Relaxed crystal structures

RhAsO4 (Cmcm), relaxed in r2SCAN:
{"group": "Cmcm", "cell": {"a": 5.393, "b": 8.119, "c": 6.252}, "sites": [["Rh", "4a", 0, 0, 0], ["As", "4c", 0, 0.3473, 0.25], ["O", "8f", 0, 0.2483, 0.0171], ["O", "8g", 0.2538, 0.4832, 0.25]]}

PtSiO4 (Cmcm), relaxed in PBE:
{"group": "Cmcm", "cell": {"a": 5.337, "b": 7.991, "c": 6.326}, "sites": [["Pt", "4a", 0, 0, 0], ["Si", "4c", 0, 0.3451, 0.25], ["O", "8f", 0, 0.2497, 0.0282], ["O", "8g", 0.2567, 0.4769, 0.25]]}

BiVO4 (Cmcm), relaxed in PBE:
{"group": "Cmcm", "cell": {"a": 5.936, "b": 9.05, "c": 7.47}, "sites": [["Bi", "4a", 0, 0, 0], ["V", "4c", 0, 0.3585, 0.25], ["O", "8f", 0, 0.2525, 0.065], ["O", "8g", 0.2485, 0.4679, 0.25]]}
